Relaxed structures from a DFT study of an adlayer of CH2CHCHCH2 on Ir(111)

They can include metastable forms and reference structures, such as a clean host or a free molecule. Learned potentials proposed many of the starting structures, and made any amorphous part.

A slab (C8H12Ir96), relaxed in rev-vdW-DF2 with the first 64 atoms held:
116
Lattice="10.9144 0 0 -5.4572 9.4522 0 0 0 30" pbc="T T F"
Ir 1.364 0.788 6
Ir 4.093 0.788 6
Ir 6.822 0.788 6
Ir 9.55 0.788 6
Ir 0 3.151 6
Ir 2.729 3.151 6
Ir 5.457 3.151 6
Ir 8.186 3.151 6
Ir -1.364 5.514 6
Ir 1.364 5.514 6
Ir 4.093 5.514 6
Ir 6.822 5.514 6
Ir -2.729 7.877 6
Ir 0 7.877 6
Ir 2.729 7.877 6
Ir 5.457 7.877 6
Ir 0 0 8.228
Ir 2.729 0 8.228
Ir 5.457 0 8.228
Ir 8.186 0 8.228
Ir -1.364 2.363 8.228
Ir 1.364 2.363 8.228
Ir 4.093 2.363 8.228
Ir 6.822 2.363 8.228
Ir -2.729 4.726 8.228
Ir 0 4.726 8.228
Ir 2.729 4.726 8.228
Ir 5.457 4.726 8.228
Ir -4.093 7.089 8.228
Ir -1.364 7.089 8.228
Ir 1.364 7.089 8.228
Ir 4.093 7.089 8.228
Ir 0 1.575 10.456
Ir 2.729 1.575 10.456
Ir 5.457 1.575 10.456
Ir 8.186 1.575 10.456
Ir -1.364 3.938 10.456
Ir 1.364 3.938 10.456
Ir 4.093 3.938 10.456
Ir 6.822 3.938 10.456
Ir -2.729 6.301 10.456
Ir 0 6.301 10.456
Ir 2.729 6.301 10.456
Ir 5.457 6.301 10.456
Ir -4.093 8.665 10.456
Ir -1.364 8.665 10.456
Ir 1.364 8.665 10.456
Ir 4.093 8.665 10.456
Ir 1.364 0.788 12.684
Ir 4.093 0.788 12.684
Ir 6.822 0.788 12.684
Ir 9.55 0.788 12.684
Ir 0 3.151 12.684
Ir 2.729 3.151 12.684
Ir 5.457 3.151 12.684
Ir 8.186 3.151 12.684
Ir -1.364 5.514 12.684
Ir 1.364 5.514 12.684
Ir 4.093 5.514 12.684
Ir 6.822 5.514 12.684
Ir -2.729 7.877 12.684
Ir 0 7.877 12.684
Ir 2.729 7.877 12.684
Ir 5.457 7.877 12.684
Ir -1.337 2.354 14.902
Ir 1.37 2.354 14.918
Ir 4.082 2.371 14.901
Ir 6.826 2.359 14.885
Ir -2.719 4.719 14.899
Ir 0.027 4.727 14.921
Ir 2.734 4.73 14.923
Ir 5.444 4.729 14.904
Ir -4.094 7.092 14.912
Ir -1.357 7.082 14.9
Ir 1.371 7.074 14.906
Ir 4.1 7.088 14.924
Ir -5.445 9.444 14.931
Ir -2.747 9.437 14.916
Ir 0.002 9.446 14.896
Ir 2.756 9.437 14.899
Ir 2.746 1.542 17.047
Ir 5.468 1.56 17.069
Ir 8.155 1.592 17.051
Ir -1.37 3.934 17.069
Ir 6.831 3.925 17.069
Ir -2.71 6.255 17.061
Ir 5.468 6.254 17.055
Ir -1.326 8.661 17.058
Ir 1.374 8.687 17.057
Ir -0.03 1.596 17.17
Ir 1.392 3.907 17.152
Ir 4.118 3.902 17.177
Ir -0.003 6.31 17.172
Ir 2.706 6.316 17.158
Ir 4.081 8.69 17.16
Ir -4.034 8.612 17.25
C -0.499 1.15 19.206
C 3.527 3.854 19.221
C 2.119 4.345 19.158
C 1.98 5.83 19.158
C 0.571 6.315 19.225
C 4.689 9.129 19.199
C 5.874 8.259 19.26
C -3.691 8.701 19.386
H 9.537 1.726 19.53
H 5.674 7.196 19.457
H 3.62 2.834 19.619
H 0.472 7.33 19.631
H 1.976 0.274 19.7
H -0.116 5.62 19.734
H -2.946 7.972 19.712
H 0.374 1.46 19.804
H 1.386 3.808 19.789
H 4.216 4.533 19.75
H 2.71 6.371 19.791
H 3.84 8.78 19.806

A slab (C12H18Ir96), relaxed in rev-vdW-DF2 with the first 64 atoms held:
126
Lattice="10.9144 0 0 -5.4572 9.4522 0 0 0 30" pbc="T T F"
Ir 1.364 0.788 6
Ir 4.093 0.788 6
Ir 6.822 0.788 6
Ir 9.55 0.788 6
Ir 0 3.151 6
Ir 2.729 3.151 6
Ir 5.457 3.151 6
Ir 8.186 3.151 6
Ir -1.364 5.514 6
Ir 1.364 5.514 6
Ir 4.093 5.514 6
Ir 6.822 5.514 6
Ir -2.729 7.877 6
Ir 0 7.877 6
Ir 2.729 7.877 6
Ir 5.457 7.877 6
Ir 0 0 8.228
Ir 2.729 0 8.228
Ir 5.457 0 8.228
Ir 8.186 0 8.228
Ir -1.364 2.363 8.228
Ir 1.364 2.363 8.228
Ir 4.093 2.363 8.228
Ir 6.822 2.363 8.228
Ir -2.729 4.726 8.228
Ir 0 4.726 8.228
Ir 2.729 4.726 8.228
Ir 5.457 4.726 8.228
Ir -4.093 7.089 8.228
Ir -1.364 7.089 8.228
Ir 1.364 7.089 8.228
Ir 4.093 7.089 8.228
Ir 0 1.575 10.456
Ir 2.729 1.575 10.456
Ir 5.457 1.575 10.456
Ir 8.186 1.575 10.456
Ir -1.364 3.938 10.456
Ir 1.364 3.938 10.456
Ir 4.093 3.938 10.456
Ir 6.822 3.938 10.456
Ir -2.729 6.301 10.456
Ir 0 6.301 10.456
Ir 2.729 6.301 10.456
Ir 5.457 6.301 10.456
Ir -4.093 8.665 10.456
Ir -1.364 8.665 10.456
Ir 1.364 8.665 10.456
Ir 4.093 8.665 10.456
Ir 1.364 0.788 12.684
Ir 4.093 0.788 12.684
Ir 6.822 0.788 12.684
Ir 9.55 0.788 12.684
Ir 0 3.151 12.684
Ir 2.729 3.151 12.684
Ir 5.457 3.151 12.684
Ir 8.186 3.151 12.684
Ir -1.364 5.514 12.684
Ir 1.364 5.514 12.684
Ir 4.093 5.514 12.684
Ir 6.822 5.514 12.684
Ir -2.729 7.877 12.684
Ir 0 7.877 12.684
Ir 2.729 7.877 12.684
Ir 5.457 7.877 12.684
Ir 0.006 0.001 14.938
Ir 2.739 0.003 14.908
Ir 5.464 0.007 14.916
Ir 8.2 0.003 14.915
Ir 1.367 2.342 14.91
Ir 4.109 2.355 14.936
Ir 6.822 2.361 14.926
Ir 9.546 2.36 14.935
Ir -0.003 4.712 14.887
Ir 2.754 4.713 14.902
Ir 5.454 4.725 14.939
Ir 8.182 4.713 14.902
Ir -1.364 7.098 14.895
Ir 1.377 7.086 14.884
Ir 4.099 7.091 14.919
Ir 6.814 7.092 14.898
Ir 1.348 3.948 17.03
Ir -2.726 6.293 17.031
Ir 0.017 6.283 17.045
Ir 1.38 8.608 17.045
Ir 2.719 1.575 17.12
Ir 8.18 1.553 17.136
Ir 4.091 3.92 17.131
Ir 6.86 3.947 17.147
Ir 2.717 6.256 17.148
Ir -4.038 8.642 17.136
Ir 5.478 1.53 17.15
Ir 0.022 1.586 17.167
Ir -1.346 3.961 17.158
Ir 5.473 6.326 17.157
Ir -1.33 8.612 17.16
Ir 4.099 8.663 17.156
C 2.071 1.12 19.134
C 7.499 2.002 19.145
C 7.582 3.491 19.142
C 3.469 5.799 19.141
C -3.317 9.08 19.136
C 6.115 1.45 19.19
C 0.698 1.701 19.192
C -1.938 4.017 19.207
C 3.798 4.35 19.194
C 4.637 6.718 19.157
C 4.245 8.156 19.212
C -1.926 8.545 19.202
H 0.71 2.75 19.524
H 6.092 0.415 19.556
H 2.983 3.737 19.602
H -1.876 5.045 19.59
H -1.874 7.517 19.587
H 3.245 8.312 19.649
H 4.741 4.132 19.72
H 4.974 8.799 19.71
H -0.027 1.132 19.796
H 8.246 1.49 19.78
H 2.835 1.615 19.762
H 5.394 2.07 19.75
H -1.246 3.363 19.759
H 6.841 4.009 19.781
H 2.606 6.123 19.751
H 5.484 6.412 19.801
H -4.049 8.567 19.785
H -1.23 9.191 19.757

A slab (C12H18Ir96), relaxed in rev-vdW-DF2 with the first 64 atoms held:
126
Lattice="10.9144 0 0 -5.4572 9.4522 0 0 0 30" pbc="T T F"
Ir 1.364 0.788 6
Ir 4.093 0.788 6
Ir 6.822 0.788 6
Ir 9.55 0.788 6
Ir 0 3.151 6
Ir 2.729 3.151 6
Ir 5.457 3.151 6
Ir 8.186 3.151 6
Ir -1.364 5.514 6
Ir 1.364 5.514 6
Ir 4.093 5.514 6
Ir 6.822 5.514 6
Ir -2.729 7.877 6
Ir 0 7.877 6
Ir 2.729 7.877 6
Ir 5.457 7.877 6
Ir 0 0 8.228
Ir 2.729 0 8.228
Ir 5.457 0 8.228
Ir 8.186 0 8.228
Ir -1.364 2.363 8.228
Ir 1.364 2.363 8.228
Ir 4.093 2.363 8.228
Ir 6.822 2.363 8.228
Ir -2.729 4.726 8.228
Ir 0 4.726 8.228
Ir 2.729 4.726 8.228
Ir 5.457 4.726 8.228
Ir -4.093 7.089 8.228
Ir -1.364 7.089 8.228
Ir 1.364 7.089 8.228
Ir 4.093 7.089 8.228
Ir 0 1.575 10.456
Ir 2.729 1.575 10.456
Ir 5.457 1.575 10.456
Ir 8.186 1.575 10.456
Ir -1.364 3.938 10.456
Ir 1.364 3.938 10.456
Ir 4.093 3.938 10.456
Ir 6.822 3.938 10.456
Ir -2.729 6.301 10.456
Ir 0 6.301 10.456
Ir 2.729 6.301 10.456
Ir 5.457 6.301 10.456
Ir -4.093 8.665 10.456
Ir -1.364 8.665 10.456
Ir 1.364 8.665 10.456
Ir 4.093 8.665 10.456
Ir 1.364 0.788 12.684
Ir 4.093 0.788 12.684
Ir 6.822 0.788 12.684
Ir 9.55 0.788 12.684
Ir 0 3.151 12.684
Ir 2.729 3.151 12.684
Ir 5.457 3.151 12.684
Ir 8.186 3.151 12.684
Ir -1.364 5.514 12.684
Ir 1.364 5.514 12.684
Ir 4.093 5.514 12.684
Ir 6.822 5.514 12.684
Ir -2.729 7.877 12.684
Ir 0 7.877 12.684
Ir 2.729 7.877 12.684
Ir 5.457 7.877 12.684
Ir 4.09 2.348 14.926
Ir -1.355 2.369 14.884
Ir 1.39 2.361 14.909
Ir 6.805 2.353 14.885
Ir -2.716 4.73 14.896
Ir 0.003 4.738 14.908
Ir 2.745 4.73 14.927
Ir 5.44 4.712 14.893
Ir -4.08 7.101 14.916
Ir -1.361 7.095 14.918
Ir 1.374 7.082 14.909
Ir 4.101 7.092 14.914
Ir -5.441 9.44 14.913
Ir -0.01 9.446 14.92
Ir 2.744 9.444 14.894
Ir -2.725 9.442 14.954
Ir -0.003 1.616 17.041
Ir 8.203 1.595 17.034
Ir 6.833 3.938 17.016
Ir 5.497 6.245 17.029
Ir 1.382 8.684 17.032
Ir 2.692 1.573 17.142
Ir 1.351 3.97 17.05
Ir 0.026 6.316 17.145
Ir 5.514 1.57 17.161
Ir -1.354 3.913 17.156
Ir -2.713 6.258 17.154
Ir 2.78 6.312 17.189
Ir -4.11 8.625 17.171
Ir -1.332 8.664 17.153
Ir 4.075 8.709 17.202
Ir 4.1 3.902 17.29
C -1.935 5.845 19.144
C -0.709 6.694 19.145
C 2.649 2.001 19.227
C 5.579 2.077 19.228
C -1.653 4.38 19.211
C 3.287 6.732 19.244
C -0.974 8.161 19.196
C -4.72 8.37 19.226
C 3.369 3.296 19.317
C 4.797 3.339 19.319
C 3.559 8.188 19.281
C 4.811 8.892 19.273
H 4.154 6.123 19.539
H 6.277 7.308 19.505
H 10.191 0.49 19.58
H 1.611 2.08 19.578
H 6.618 2.206 19.561
H 8.427 3.791 19.616
H -0.115 8.727 19.583
H 2.707 8.801 19.602
H 3.16 1.173 19.74
H -0.717 4.132 19.74
H 2.828 4.15 19.733
H 5.117 1.246 19.78
H 5.287 4.215 19.759
H -2.757 6.207 19.791
H 0.109 6.327 19.794
H 2.405 6.463 19.845
H -1.889 8.428 19.753
H -4.025 8.975 19.829

A slab (C12H18Ir96), relaxed in rev-vdW-DF2 with the first 64 atoms held:
126
Lattice="10.9144 0 0 -5.4572 9.4522 0 0 0 30" pbc="T T F"
Ir 1.364 0.788 6
Ir 4.093 0.788 6
Ir 6.822 0.788 6
Ir 9.55 0.788 6
Ir 0 3.151 6
Ir 2.729 3.151 6
Ir 5.457 3.151 6
Ir 8.186 3.151 6
Ir -1.364 5.514 6
Ir 1.364 5.514 6
Ir 4.093 5.514 6
Ir 6.822 5.514 6
Ir -2.729 7.877 6
Ir 0 7.877 6
Ir 2.729 7.877 6
Ir 5.457 7.877 6
Ir 0 0 8.228
Ir 2.729 0 8.228
Ir 5.457 0 8.228
Ir 8.186 0 8.228
Ir -1.364 2.363 8.228
Ir 1.364 2.363 8.228
Ir 4.093 2.363 8.228
Ir 6.822 2.363 8.228
Ir -2.729 4.726 8.228
Ir 0 4.726 8.228
Ir 2.729 4.726 8.228
Ir 5.457 4.726 8.228
Ir -4.093 7.089 8.228
Ir -1.364 7.089 8.228
Ir 1.364 7.089 8.228
Ir 4.093 7.089 8.228
Ir 0 1.575 10.456
Ir 2.729 1.575 10.456
Ir 5.457 1.575 10.456
Ir 8.186 1.575 10.456
Ir -1.364 3.938 10.456
Ir 1.364 3.938 10.456
Ir 4.093 3.938 10.456
Ir 6.822 3.938 10.456
Ir -2.729 6.301 10.456
Ir 0 6.301 10.456
Ir 2.729 6.301 10.456
Ir 5.457 6.301 10.456
Ir -4.093 8.665 10.456
Ir -1.364 8.665 10.456
Ir 1.364 8.665 10.456
Ir 4.093 8.665 10.456
Ir 1.364 0.788 12.684
Ir 4.093 0.788 12.684
Ir 6.822 0.788 12.684
Ir 9.55 0.788 12.684
Ir 0 3.151 12.684
Ir 2.729 3.151 12.684
Ir 5.457 3.151 12.684
Ir 8.186 3.151 12.684
Ir -1.364 5.514 12.684
Ir 1.364 5.514 12.684
Ir 4.093 5.514 12.684
Ir 6.822 5.514 12.684
Ir -2.729 7.877 12.684
Ir 0 7.877 12.684
Ir 2.729 7.877 12.684
Ir 5.457 7.877 12.684
Ir 0.003 0.004 14.935
Ir 5.453 0.006 14.902
Ir 8.204 0.007 14.898
Ir 1.367 2.349 14.908
Ir 4.094 2.35 14.9
Ir -1.357 2.367 14.918
Ir 6.84 2.371 14.913
Ir -0.012 4.724 14.913
Ir 2.752 4.708 14.903
Ir 5.479 4.71 14.916
Ir -4.079 7.097 14.913
Ir -1.37 7.082 14.908
Ir 1.356 7.081 14.89
Ir 4.106 7.097 14.89
Ir -2.731 9.448 14.945
Ir 8.189 4.718 14.955
Ir 1.38 3.969 17.033
Ir 2.745 6.306 17.049
Ir 5.433 6.316 17.046
Ir 1.38 8.659 17.027
Ir 5.494 1.524 17.068
Ir 8.209 1.544 17.137
Ir 0.015 1.596 17.131
Ir 4.066 3.942 17.135
Ir -2.745 6.329 17.138
Ir -1.32 8.655 17.14
Ir 2.73 1.599 17.173
Ir -1.319 3.949 17.157
Ir 6.836 3.959 17.157
Ir 0.048 6.312 17.163
Ir 4.084 8.639 17.165
Ir -4.094 8.653 17.162
C 8.95 1.162 19.133
C -0.696 1.952 19.138
C 5.35 3.02 19.128
C -2.674 7.168 19.145
C -1.336 7.828 19.142
H 5.61 1.934 19.21
C 2.998 2.162 19.22
C 3.945 3.326 19.213
C -0.865 3.433 19.184
C -0.189 6.876 19.205
C -3.822 8.117 19.208
C 3.715 9.139 19.206
C 6.461 3.941 19.267
H 0.052 3.944 19.516
H 6.184 4.938 19.631
H 0.734 7.332 19.589
H 6.176 7.644 19.588
H 2.843 8.585 19.58
H 3.41 1.282 19.741
H 2.029 2.43 19.661
H 0.099 1.532 19.783
H 8.145 1.553 19.785
H 7.334 3.529 19.782
H -1.714 3.786 19.793
H 3.672 4.227 19.776
H -0.413 5.952 19.76
H -2.748 6.267 19.782
H -1.255 8.724 19.787
H 4.614 8.857 19.774
H -3.611 9.049 19.759

A slab (C12H18Ir96), relaxed in rev-vdW-DF2 with the first 64 atoms held:
126
Lattice="10.9144 0 0 -5.4572 9.4522 0 0 0 30" pbc="T T F"
Ir 1.364 0.788 6
Ir 4.093 0.788 6
Ir 6.822 0.788 6
Ir 9.55 0.788 6
Ir 0 3.151 6
Ir 2.729 3.151 6
Ir 5.457 3.151 6
Ir 8.186 3.151 6
Ir -1.364 5.514 6
Ir 1.364 5.514 6
Ir 4.093 5.514 6
Ir 6.822 5.514 6
Ir -2.729 7.877 6
Ir 0 7.877 6
Ir 2.729 7.877 6
Ir 5.457 7.877 6
Ir 0 0 8.228
Ir 2.729 0 8.228
Ir 5.457 0 8.228
Ir 8.186 0 8.228
Ir -1.364 2.363 8.228
Ir 1.364 2.363 8.228
Ir 4.093 2.363 8.228
Ir 6.822 2.363 8.228
Ir -2.729 4.726 8.228
Ir 0 4.726 8.228
Ir 2.729 4.726 8.228
Ir 5.457 4.726 8.228
Ir -4.093 7.089 8.228
Ir -1.364 7.089 8.228
Ir 1.364 7.089 8.228
Ir 4.093 7.089 8.228
Ir 0 1.575 10.456
Ir 2.729 1.575 10.456
Ir 5.457 1.575 10.456
Ir 8.186 1.575 10.456
Ir -1.364 3.938 10.456
Ir 1.364 3.938 10.456
Ir 4.093 3.938 10.456
Ir 6.822 3.938 10.456
Ir -2.729 6.301 10.456
Ir 0 6.301 10.456
Ir 2.729 6.301 10.456
Ir 5.457 6.301 10.456
Ir -4.093 8.665 10.456
Ir -1.364 8.665 10.456
Ir 1.364 8.665 10.456
Ir 4.093 8.665 10.456
Ir 1.364 0.788 12.684
Ir 4.093 0.788 12.684
Ir 6.822 0.788 12.684
Ir 9.55 0.788 12.684
Ir 0 3.151 12.684
Ir 2.729 3.151 12.684
Ir 5.457 3.151 12.684
Ir 8.186 3.151 12.684
Ir -1.364 5.514 12.684
Ir 1.364 5.514 12.684
Ir 4.093 5.514 12.684
Ir 6.822 5.514 12.684
Ir -2.729 7.877 12.684
Ir 0 7.877 12.684
Ir 2.729 7.877 12.684
Ir 5.457 7.877 12.684
Ir 2.735 0.011 14.911
Ir 10.909 0.001 14.912
Ir -1.341 2.355 14.909
Ir 1.38 2.36 14.948
Ir 4.084 2.36 14.915
Ir 6.837 2.351 14.877
Ir -2.706 4.713 14.887
Ir 0.021 4.706 14.919
Ir 2.731 4.721 14.918
Ir 5.452 4.73 14.898
Ir -1.354 7.101 14.897
Ir 1.377 7.096 14.915
Ir 4.094 7.078 14.941
Ir 6.818 7.083 14.891
Ir 0.004 9.443 14.915
Ir 2.74 9.438 14.947
Ir 5.497 1.622 17.027
Ir 6.835 3.931 17.026
Ir -2.729 6.29 17.038
Ir -0.015 6.284 17.034
Ir -4.096 8.634 17.038
Ir 0.011 1.538 17.136
Ir 8.189 1.604 17.142
Ir 4.128 3.953 17.134
Ir 2.705 6.295 17.147
Ir 2.778 1.558 17.171
Ir 1.357 3.95 17.152
Ir -1.387 3.962 17.166
Ir 5.494 6.29 17.163
Ir -1.38 8.615 17.21
Ir 1.339 8.687 17.196
Ir 4.113 8.656 17.161
C 10.18 1.169 19.143
C 8.936 1.99 19.141
C 4.107 4.784 19.136
C 2.773 5.451 19.145
C 3.311 1.165 19.229
C -1.739 3.462 19.207
C 1.619 4.506 19.199
C 5.26 5.728 19.205
C 0.73 8.917 19.248
C 4.478 9.151 19.206
C -0.669 8.427 19.284
C -1.906 9.159 19.283
H 6.292 0.521 19.54
H 4.188 1.77 19.505
H 8.315 4.023 19.597
H 0.704 4.982 19.577
H 6.181 5.261 19.582
H -0.774 7.383 19.603
H -2.773 8.565 19.597
H 5.35 8.597 19.579
H 2.436 1.466 19.826
H 0.083 1.553 19.784
H 8.122 1.605 19.784
H 1.825 3.576 19.755
H -0.827 3.732 19.76
H 4.184 3.883 19.773
H 2.702 6.345 19.793
H 5.041 6.647 19.771
H 3.573 8.869 19.77
H 1.402 8.286 19.85

A slab (C16H24Ir96), relaxed in rev-vdW-DF2 with the first 64 atoms held:
136
Lattice="10.9144 0 0 -5.4572 9.4522 0 0 0 30" pbc="T T F"
Ir 1.364 0.788 6
Ir 4.093 0.788 6
Ir 6.822 0.788 6
Ir 9.55 0.788 6
Ir 0 3.151 6
Ir 2.729 3.151 6
Ir 5.457 3.151 6
Ir 8.186 3.151 6
Ir -1.364 5.514 6
Ir 1.364 5.514 6
Ir 4.093 5.514 6
Ir 6.822 5.514 6
Ir -2.729 7.877 6
Ir 0 7.877 6
Ir 2.729 7.877 6
Ir 5.457 7.877 6
Ir 0 0 8.228
Ir 2.729 0 8.228
Ir 5.457 0 8.228
Ir 8.186 0 8.228
Ir -1.364 2.363 8.228
Ir 1.364 2.363 8.228
Ir 4.093 2.363 8.228
Ir 6.822 2.363 8.228
Ir -2.729 4.726 8.228
Ir 0 4.726 8.228
Ir 2.729 4.726 8.228
Ir 5.457 4.726 8.228
Ir -4.093 7.089 8.228
Ir -1.364 7.089 8.228
Ir 1.364 7.089 8.228
Ir 4.093 7.089 8.228
Ir 0 1.575 10.456
Ir 2.729 1.575 10.456
Ir 5.457 1.575 10.456
Ir 8.186 1.575 10.456
Ir -1.364 3.938 10.456
Ir 1.364 3.938 10.456
Ir 4.093 3.938 10.456
Ir 6.822 3.938 10.456
Ir -2.729 6.301 10.456
Ir 0 6.301 10.456
Ir 2.729 6.301 10.456
Ir 5.457 6.301 10.456
Ir -4.093 8.665 10.456
Ir -1.364 8.665 10.456
Ir 1.364 8.665 10.456
Ir 4.093 8.665 10.456
Ir 1.364 0.788 12.684
Ir 4.093 0.788 12.684
Ir 6.822 0.788 12.684
Ir 9.55 0.788 12.684
Ir 0 3.151 12.684
Ir 2.729 3.151 12.684
Ir 5.457 3.151 12.684
Ir 8.186 3.151 12.684
Ir -1.364 5.514 12.684
Ir 1.364 5.514 12.684
Ir 4.093 5.514 12.684
Ir 6.822 5.514 12.684
Ir -2.729 7.877 12.684
Ir 0 7.877 12.684
Ir 2.729 7.877 12.684
Ir 5.457 7.877 12.684
Ir 8.186 0.001 14.912
Ir 1.365 2.364 14.912
Ir 4.101 2.354 14.908
Ir 6.823 2.357 14.935
Ir 9.552 2.355 14.92
Ir -2.721 4.716 14.908
Ir 0.001 4.72 14.935
Ir 2.73 4.718 14.92
Ir 5.458 4.727 14.912
Ir -1.364 7.09 14.912
Ir 1.372 7.08 14.908
Ir 4.094 7.084 14.935
Ir 6.823 7.081 14.92
Ir -5.449 9.443 14.908
Ir -2.728 9.446 14.935
Ir 0.001 9.444 14.92
Ir 0.035 1.542 17.112
Ir 2.736 1.595 17.117
Ir 5.469 1.558 17.129
Ir 8.215 1.581 17.137
Ir -1.353 3.922 17.129
Ir 1.393 3.943 17.137
Ir 4.128 3.905 17.113
Ir 6.829 3.958 17.117
Ir -2.694 6.268 17.112
Ir 0.008 6.321 17.117
Ir 2.741 6.285 17.129
Ir 5.487 6.307 17.137
Ir -4.081 8.648 17.129
Ir 1.399 8.631 17.113
Ir -1.335 8.669 17.137
Ir 4.1 8.684 17.117
C 0.792 1.124 19.109
C 1.995 1.995 19.116
C 4.885 3.487 19.109
C 6.088 4.358 19.116
C -1.936 5.849 19.109
C -0.733 6.721 19.117
C 2.156 8.214 19.109
C 3.359 9.085 19.117
C 8.484 1.081 19.175
C 5.219 2.039 19.174
C 1.662 3.443 19.175
C -1.603 4.402 19.174
C 5.755 5.806 19.175
C 2.491 6.766 19.174
C -1.067 8.17 19.175
C -4.331 9.129 19.174
H 4.454 1.399 19.614
H 9.242 1.721 19.628
H 8.547 3.762 19.614
H 2.421 4.082 19.628
H 1.725 6.126 19.614
H 6.514 6.445 19.628
H 5.818 8.489 19.615
H -0.308 8.809 19.628
H 7.533 1.248 19.691
H 6.164 1.875 19.701
H 0.711 3.609 19.69
H -0.658 4.237 19.701
H 4.805 5.973 19.69
H 3.435 6.602 19.7
H -2.018 8.335 19.689
H -3.387 8.964 19.701
H -0.012 1.465 19.781
H 2.789 1.653 19.799
H 4.081 3.827 19.781
H 6.882 4.015 19.799
H -2.74 6.191 19.781
H 0.06 6.379 19.799
H 1.353 8.555 19.781
H 4.153 8.743 19.8

A slab (C16H24Ir96), relaxed in rev-vdW-DF2 with the first 64 atoms held:
136
Lattice="10.9144 0 0 -5.4572 9.4522 0 0 0 30" pbc="T T F"
Ir 1.364 0.788 6
Ir 4.093 0.788 6
Ir 6.822 0.788 6
Ir 9.55 0.788 6
Ir 0 3.151 6
Ir 2.729 3.151 6
Ir 5.457 3.151 6
Ir 8.186 3.151 6
Ir -1.364 5.514 6
Ir 1.364 5.514 6
Ir 4.093 5.514 6
Ir 6.822 5.514 6
Ir -2.729 7.877 6
Ir 0 7.877 6
Ir 2.729 7.877 6
Ir 5.457 7.877 6
Ir 0 0 8.228
Ir 2.729 0 8.228
Ir 5.457 0 8.228
Ir 8.186 0 8.228
Ir -1.364 2.363 8.228
Ir 1.364 2.363 8.228
Ir 4.093 2.363 8.228
Ir 6.822 2.363 8.228
Ir -2.729 4.726 8.228
Ir 0 4.726 8.228
Ir 2.729 4.726 8.228
Ir 5.457 4.726 8.228
Ir -4.093 7.089 8.228
Ir -1.364 7.089 8.228
Ir 1.364 7.089 8.228
Ir 4.093 7.089 8.228
Ir 0 1.575 10.456
Ir 2.729 1.575 10.456
Ir 5.457 1.575 10.456
Ir 8.186 1.575 10.456
Ir -1.364 3.938 10.456
Ir 1.364 3.938 10.456
Ir 4.093 3.938 10.456
Ir 6.822 3.938 10.456
Ir -2.729 6.301 10.456
Ir 0 6.301 10.456
Ir 2.729 6.301 10.456
Ir 5.457 6.301 10.456
Ir -4.093 8.665 10.456
Ir -1.364 8.665 10.456
Ir 1.364 8.665 10.456
Ir 4.093 8.665 10.456
Ir 1.364 0.788 12.684
Ir 4.093 0.788 12.684
Ir 6.822 0.788 12.684
Ir 9.55 0.788 12.684
Ir 0 3.151 12.684
Ir 2.729 3.151 12.684
Ir 5.457 3.151 12.684
Ir 8.186 3.151 12.684
Ir -1.364 5.514 12.684
Ir 1.364 5.514 12.684
Ir 4.093 5.514 12.684
Ir 6.822 5.514 12.684
Ir -2.729 7.877 12.684
Ir 0 7.877 12.684
Ir 2.729 7.877 12.684
Ir 5.457 7.877 12.684
Ir 2.735 0.007 14.921
Ir 5.455 0.001 14.899
Ir -1.357 2.349 14.904
Ir 1.384 2.366 14.922
Ir 4.095 2.376 14.907
Ir 6.839 2.368 14.921
Ir -2.711 4.709 14.902
Ir 0.006 4.734 14.921
Ir 2.727 4.727 14.899
Ir 5.472 4.716 14.919
Ir -4.086 7.075 14.904
Ir -1.345 7.092 14.922
Ir 1.366 7.102 14.907
Ir 4.11 7.094 14.922
Ir -5.44 9.435 14.902
Ir 2.743 9.442 14.919
Ir 0.033 1.545 17.016
Ir 5.459 1.601 17.015
Ir -2.696 6.271 17.016
Ir 2.731 6.327 17.015
Ir 8.186 1.541 17.137
Ir -1.337 3.898 17.137
Ir 1.346 3.939 17.137
Ir 4.079 3.965 17.137
Ir 5.457 6.268 17.137
Ir -4.066 8.624 17.136
Ir -1.383 8.665 17.137
Ir 1.351 8.691 17.136
Ir 2.735 1.629 17.24
Ir 6.887 3.898 17.243
Ir 0.007 6.356 17.239
Ir 4.159 8.623 17.244
C 9.431 0.223 19.221
C 8.097 0.804 19.17
C 3.558 0.947 19.218
C -0.752 3.764 19.173
C 0.666 4.225 19.171
C 4.26 4.532 19.173
C 6.702 4.948 19.22
C 5.367 5.531 19.171
C 0.828 5.672 19.218
C -3.479 8.49 19.172
C -2.062 8.952 19.171
C 1.532 9.257 19.173
H 10.264 0.906 19.429
H 4.566 1.329 19.425
C 2.493 1.86 19.363
C 6.964 3.57 19.365
H 7.535 5.631 19.429
H 1.836 6.054 19.425
C -0.236 6.586 19.363
C 4.236 8.296 19.366
H 6.058 0.237 19.555
H -0.843 2.74 19.553
H 3.328 4.964 19.556
H -3.57 7.466 19.552
H 1.513 1.518 19.701
H 2.769 2.848 19.705
H 6.178 2.89 19.699
H 7.956 3.317 19.711
H -1.216 6.244 19.701
H 0.04 7.573 19.705
H 3.45 7.617 19.701
H 5.229 8.043 19.711
H 4.489 3.637 19.774
H -1.415 4.408 19.772
H 1.761 8.362 19.773
H -4.142 9.134 19.773
H 7.979 1.637 19.865
H 1.328 3.709 19.868
H 5.251 6.363 19.866
H -1.4 8.436 19.867
